Relaxed crystal structures

LiCuZnAl (F-43m), relaxed in r2SCAN:
{"group": "F-43m", "cell": {"a": 5.915}, "sites": [["Cu", "4a", 0, 0, 0], ["Li", "4b", 0.5, 0.5, 0.5], ["Al", "4c", 0.25, 0.25, 0.25], ["Zn", "4d", 0.75, 0.75, 0.75]]}

Li2CuAl (F-43m), relaxed in r2SCAN:
{"group": "F-43m", "cell": {"a": 6.013}, "sites": [["Cu", "4a", 0, 0, 0], ["Li", "4b", 0.5, 0.5, 0.5], ["Al", "4c", 0.25, 0.25, 0.25], ["Li", "4d", 0.75, 0.75, 0.75]]}

LiCuAl (P3m1), relaxed in r2SCAN:
{"group": "P3m1", "cell": {"a": 4.206, "c": 2.549}, "sites": [["Li", "1a", 0, 0, 0], ["Cu", "1b", "1/3", "2/3", 0.1011], ["Al", "1c", "2/3", "1/3", 0.556]]}

LiScCuAl (F-43m), relaxed in r2SCAN:
{"group": "F-43m", "cell": {"a": 6.218}, "sites": [["Cu", "4a", 0, 0, 0], ["Li", "4b", 0.5, 0.5, 0.5], ["Al", "4c", 0.25, 0.25, 0.25], ["Sc", "4d", 0.75, 0.75, 0.75]]}

LiYCuAl (F-43m), relaxed in r2SCAN:
{"group": "F-43m", "cell": {"a": 6.488}, "sites": [["Cu", "4a", 0, 0, 0], ["Li", "4b", 0.5, 0.5, 0.5], ["Al", "4c", 0.25, 0.25, 0.25], ["Y", "4d", 0.75, 0.75, 0.75]]}

LiLaCuAl (F-43m), relaxed in r2SCAN:
{"group": "F-43m", "cell": {"a": 6.777}, "sites": [["Cu", "4a", 0, 0, 0], ["Li", "4b", 0.5, 0.5, 0.5], ["Al", "4c", 0.25, 0.25, 0.25], ["La", "4d", 0.75, 0.75, 0.75]]}

CuGaAl (F-43m), relaxed in r2SCAN:
{"group": "F-43m", "cell": {"a": 5.718}, "sites": [["Cu", "4a", 0, 0, 0], ["Al", "4c", 0.25, 0.25, 0.25], ["Ga", "4d", 0.75, 0.75, 0.75]]}

CuZnAl (F-43m), relaxed in r2SCAN:
{"group": "F-43m", "cell": {"a": 5.706}, "sites": [["Cu", "4a", 0, 0, 0], ["Al", "4c", 0.25, 0.25, 0.25], ["Zn", "4d", 0.75, 0.75, 0.75]]}

LiMgCuAl (F-43m), relaxed in PBEsol:
{"group": "F-43m", "cell": {"a": 6.146}, "sites": [["Cu", "4a", 0, 0, 0], ["Li", "4b", 0.5, 0.5, 0.5], ["Al", "4c", 0.25, 0.25, 0.25], ["Mg", "4d", 0.75, 0.75, 0.75]]}

LiMgCuAl (F-43m), relaxed in r2SCAN:
{"group": "F-43m", "cell": {"a": 6.161}, "sites": [["Cu", "4a", 0, 0, 0], ["Li", "4b", 0.5, 0.5, 0.5], ["Al", "4c", 0.25, 0.25, 0.25], ["Mg", "4d", 0.75, 0.75, 0.75]]}

LiCaCuAl (F-43m), relaxed in PBEsol:
{"group": "F-43m", "cell": {"a": 6.557}, "sites": [["Cu", "4a", 0, 0, 0], ["Li", "4b", 0.5, 0.5, 0.5], ["Al", "4c", 0.25, 0.25, 0.25], ["Ca", "4d", 0.75, 0.75, 0.75]]}

LiCuAl2 (F-43m), relaxed in PBEsol:
{"group": "F-43m", "cell": {"a": 6.079}, "sites": [["Al", "4a", 0, 0, 0], ["Cu", "4b", 0.5, 0.5, 0.5], ["Al", "4c", 0.25, 0.25, 0.25], ["Li", "4d", 0.75, 0.75, 0.75]]}

LiMgCuAl (I-4m2), relaxed in r2SCAN:
{"group": "I-4m2", "cell": {"a": 4.362, "c": 18.4}, "sites": [["Li", "2a", 0, 0, 0], ["Li", "4e", 0, 0, 0.3332], ["Mg", "2c", 0, 0.5, 0.25], ["Mg", "4f", 0, 0.5, 0.0807], ["Cu", "2b", 0, 0, 0.5], ["Cu", "4e", 0, 0, 0.1667], ["Al", "2d", 0, 0.5, 0.75], ["Al", "4f", 0, 0.5, 0.5858]]}

LiMgCuAl (Cm), relaxed in r2SCAN:
{"group": "Cm", "cell": {"a": 8.651, "b": 5.152, "c": 8.466, "beta": 90.15}, "sites": [["Mg", "2a", 0.3333, 0, 0.063], ["Mg", "2a", 0.3216, 0, 0.4169], ["Mg", "2a", 0.6547, 0, 0.5532], ["Li", "2a", 0.6601, 0, 0.927], ["Li", "2a", 0.015, 0, -0.0024], ["Li", "2a", -0.0022, 0, 0.4842], ["Al", "2a", 0.8186, 0, 0.2339], ["Cu", "4b", 0.0723, 0.2558, 0.2453], ["Cu", "2a", 0.1577, 0, 0.7326], ["Al", "4b", 0.904, 0.2506, 0.7446]]}
